Relaxed crystal structures

RbGdTiO4 (P-421m), relaxed in r2SCAN:
{"group": "P-42_1m", "cell": {"a": 5.488, "c": 13.31}, "sites": [["Rb", "4e", 0.2668, 0.7668, 0.5962], ["Gd", "4e", 0.2726, 0.7726, 0.9006], ["Ti", "4e", 0.2558, 0.7558, 0.2373], ["O", "4e", 0.2742, 0.7742, 0.3677], ["O", "4e", 0.196, 0.696, 0.0609], ["O", "4d", 0, 0, 0.2078], ["O", "2c", 0, 0.5, 0.2295], ["O", "2c", 0, 0.5, 0.8087]]}

NaGdTiO4 (P-421m), relaxed in r2SCAN:
{"group": "P-42_1m", "cell": {"a": 5.325, "c": 12.495}, "sites": [["Na", "4e", 0.252, 0.752, 0.5862], ["Gd", "4e", 0.268, 0.768, 0.8927], ["Ti", "4e", 0.256, 0.756, 0.2668], ["O", "4e", 0.282, 0.782, 0.4049], ["O", "4e", 0.2021, 0.7021, 0.0664], ["O", "4d", 0, 0, 0.2294], ["O", "2c", 0, 0.5, 0.2538], ["O", "2c", 0, 0.5, 0.7879]]}

RbGdHfO4 (P-421m), relaxed in r2SCAN:
{"group": "P-42_1m", "cell": {"a": 5.717, "c": 13.502}, "sites": [["Rb", "4e", 0.268, 0.768, 0.5893], ["Gd", "4e", 0.2801, 0.7801, 0.9048], ["Hf", "4e", 0.2581, 0.7581, 0.2334], ["O", "4e", 0.2786, 0.7786, 0.3734], ["O", "4e", 0.1819, 0.6819, 0.0562], ["O", "4d", 0, 0, 0.196], ["O", "2c", 0, 0.5, 0.2272], ["O", "2c", 0, 0.5, 0.8221]]}

KGdHfO4 (P-421m), relaxed in r2SCAN:
{"group": "P-42_1m", "cell": {"a": 5.673, "c": 13.219}, "sites": [["K", "4e", 0.2653, 0.7653, 0.5869], ["Gd", "4e", 0.2791, 0.7791, 0.9025], ["Hf", "4e", 0.2581, 0.7581, 0.2417], ["O", "4e", 0.2793, 0.7793, 0.3846], ["O", "4e", 0.183, 0.683, 0.0579], ["O", "4d", 0, 0, 0.2021], ["O", "2c", 0, 0.5, 0.2339], ["O", "2c", 0, 0.5, 0.8166]]}

KGd3MgHfO8 (P-421m), relaxed in r2SCAN:
{"group": "P-42_1m", "cell": {"a": 5.575, "c": 25.031}, "sites": [["K", "4e", 0.2334, 0.7334, 0.4544], ["Gd", "4e", 0.2241, 0.7241, 0.2826], ["Gd", "4e", 0.2277, 0.7277, 0.8211], ["Gd", "4e", 0.2713, 0.7713, 0.9482], ["Hf", "4e", 0.2418, 0.7418, 0.6377], ["Mg", "4e", 0.2497, 0.7497, 0.1154], ["O", "4e", 0.2219, 0.7219, 0.5619], ["O", "4e", 0.3137, 0.8137, 0.7379], ["O", "4e", 0.3152, 0.8152, 0.1996], ["O", "4e", 0.1844, 0.6844, 0.0313], ["O", "4d", 0, 0, 0.3396], ["O", "2c", 0, 0.5, 0.356], ["O", "2c", 0, 0.5, 0.6702], ["O", "4d", 0, 0, 0.1153], ["O", "2c", 0, 0.5, 0.1316], ["O", "2c", 0, 0.5, 0.9006]]}

KCaGd2ScHfO8 (P-421m), relaxed in r2SCAN:
{"group": "P-42_1m", "cell": {"a": 5.691, "c": 24.881}, "sites": [["K", "4e", 0.234, 0.734, 0.454], ["Gd", "4e", 0.218, 0.718, 0.2869], ["Ca", "4e", 0.225, 0.725, 0.8115], ["Gd", "4e", 0.2759, 0.7759, 0.9484], ["Hf", "4e", 0.2414, 0.7414, 0.6372], ["Sc", "4e", 0.2537, 0.7537, 0.1201], ["O", "4e", 0.2185, 0.7185, 0.5613], ["O", "4e", 0.3212, 0.8212, 0.7319], ["O", "4e", 0.3106, 0.8106, 0.1999], ["O", "4e", 0.1797, 0.6797, 0.0308], ["O", "4d", 0, 0, 0.3421], ["O", "2c", 0, 0.5, 0.3603], ["O", "2c", 0, 0.5, 0.6692], ["O", "4d", 0, 0, 0.1085], ["O", "2c", 0, 0.5, 0.129], ["O", "2c", 0, 0.5, 0.9051]]}

NaCaGd2AlTiO8 (P-421m), relaxed in r2SCAN:
{"group": "P-42_1m", "cell": {"a": 5.207, "c": 24.91}, "sites": [["Na", "4e", 0.2446, 0.7446, 0.4575], ["Gd", "4e", 0.2364, 0.7364, 0.2964], ["Gd", "4e", 0.2414, 0.7414, 0.8127], ["Ca", "4e", 0.2525, 0.7525, 0.9515], ["Ti", "4e", 0.2448, 0.7448, 0.6194], ["Al", "4e", 0.2485, 0.7485, 0.1152], ["O", "4e", 0.2284, 0.7284, 0.5492], ["O", "4e", 0.2853, 0.7853, 0.7234], ["O", "4e", 0.2775, 0.7775, 0.2063], ["O", "4e", 0.2319, 0.7319, 0.0417], ["O", "4d", 0, 0, 0.3598], ["O", "2c", 0, 0.5, 0.3688], ["O", "2c", 0, 0.5, 0.6469], ["O", "4d", 0, 0, 0.1246], ["O", "2c", 0, 0.5, 0.1298], ["O", "2c", 0, 0.5, 0.8814]]}

KNaCa2Gd4Al2Ti2O16 (Cmm2), relaxed in r2SCAN:
{"group": "Cmm2", "cell": {"a": 7.422, "b": 7.417, "c": 25.117}, "sites": [["K", "4d", 0.2378, 0, 0.4542], ["Na", "4e", 0, 0.2533, 0.5468], ["Gd", "4d", 0.2353, 0, 0.292], ["Gd", "4e", 0, 0.2651, 0.7081], ["Gd", "4d", 0.2398, 0, 0.8156], ["Gd", "4e", 0, 0.26, 0.1844], ["Ca", "4d", 0.2544, 0, 0.9523], ["Ca", "4e", 0, 0.2455, 0.048], ["Ti", "4d", 0.2446, 0, 0.6262], ["Ti", "4e", 0, 0.2549, 0.3741], ["Al", "4d", 0.2484, 0, 0.1141], ["Al", "4e", 0, 0.2517, 0.8861], ["O", "4d", 0.225, 0, 0.5567], ["O", "4e", 0, 0.2668, 0.4439], ["O", "4d", 0.2893, 0, 0.7275], ["O", "4e", 0, 0.2129, 0.2724], ["O", "4d", 0.2805, 0, 0.2029], ["O", "4e", 0, 0.2186, 0.7969], ["O", "4d", 0.2281, 0, 0.0412], ["O", "4e", 0, 0.2721, 0.9588], ["O", "4c", 0.25, 0.25, 0.3543], ["O", "4c", 0.25, 0.25, 0.646], ["O", "2a", 0, 0, 0.3622], ["O", "2b", 0, 0.5, 0.6359], ["O", "2a", 0, 0, 0.6533], ["O", "2b", 0, 0.5, 0.3478], ["O", "4c", 0.25, 0.25, 0.1229], ["O", "4c", 0.25, 0.25, 0.8771], ["O", "2a", 0, 0, 0.1288], ["O", "2b", 0, 0.5, 0.871], ["O", "2a", 0, 0, 0.884], ["O", "2b", 0, 0.5, 0.1161]]}

K2Gd4MgHf2O12 (C2/c), relaxed in r2SCAN:
{"group": "C2/c", "cell": {"a": 5.604, "b": 38.312, "c": 5.61, "beta": 89.95}, "sites": [["K", "8f", 0.2447, 0.4701, 0.9827], ["Gd", "8f", 0.2241, 0.3589, 0.9729], ["Gd", "8f", 0.2735, 0.2913, 0.4765], ["Hf", "8f", 0.2565, 0.4102, 0.4916], ["Mg", "4c", 0.25, 0.25, 0], ["O", "8f", 0.272, 0.4597, 0.4701], ["O", "8f", 0.1867, 0.3454, 0.5658], ["O", "8f", 0.316, 0.3049, 0.0672], ["O", "4e", 0, 0.2499, 0.25], ["O", "4e", 0, 0.7395, 0.25], ["O", "4e", 0, 0.8896, 0.25], ["O", "4e", 0, 0.3952, 0.25], ["O", "4e", 0, 0.1037, 0.25], ["O", "4e", 0, 0.5937, 0.25]]}

KGdSnO4 (P-421m), relaxed in r2SCAN:
{"group": "P-42_1m", "cell": {"a": 5.615, "c": 13.274}, "sites": [["K", "4e", 0.2653, 0.7653, 0.5855], ["Gd", "4e", 0.2782, 0.7782, 0.9025], ["Sn", "4e", 0.2586, 0.7586, 0.2427], ["O", "4e", 0.2767, 0.7767, 0.3874], ["O", "4e", 0.1914, 0.6914, 0.0611], ["O", "4d", 0, 0, 0.2001], ["O", "2c", 0, 0.5, 0.2296], ["O", "2c", 0, 0.5, 0.8184]]}

KGdHfO4 (Pnma), relaxed in r2SCAN:
{"group": "Pnma", "cell": {"a": 10.213, "b": 3.325, "c": 11.948}, "sites": [["K", "4c", 0.2523, 0.25, 0.1517], ["Gd", "4c", 0.0803, 0.25, 0.3915], ["Hf", "4c", 0.0724, 0.25, 0.8931], ["O", "4c", 0.0632, 0.25, 0.5788], ["O", "4c", 0.2634, 0.25, 0.8505], ["O", "4c", 0.3955, 0.25, 0.5085], ["O", "4c", 0.4873, 0.25, 0.2977]]}

KGdHfO4 (Pbcm), relaxed in r2SCAN:
{"group": "Pbcm", "cell": {"a": 13.282, "b": 5.703, "c": 5.603}, "sites": [["K", "4d", 0.5864, 0.98, 0.25], ["Gd", "4d", 0.9018, 0.9702, 0.25], ["Hf", "4d", 0.2425, 0.9906, 0.25], ["O", "4d", 0.385, 0.9616, 0.25], ["O", "4d", 0.0586, 0.0823, 0.25], ["O", "4c", 0.2225, 0.25, 0], ["O", "4c", 0.8108, 0.25, 0]]}

KGdHfO4 (Cmcm), relaxed in r2SCAN:
{"group": "Cmcm", "cell": {"a": 4.044, "b": 17.104, "c": 5.958}, "sites": [["K", "4c", 0, 0.4166, 0.25], ["Gd", "4c", 0, 0.7291, 0.25], ["Hf", "4c", 0, 0.0798, 0.25], ["O", "4a", 0, 0, 0], ["O", "4c", 0, 0.5934, 0.25], ["O", "8f", 0, 0.1842, 0.0295]]}
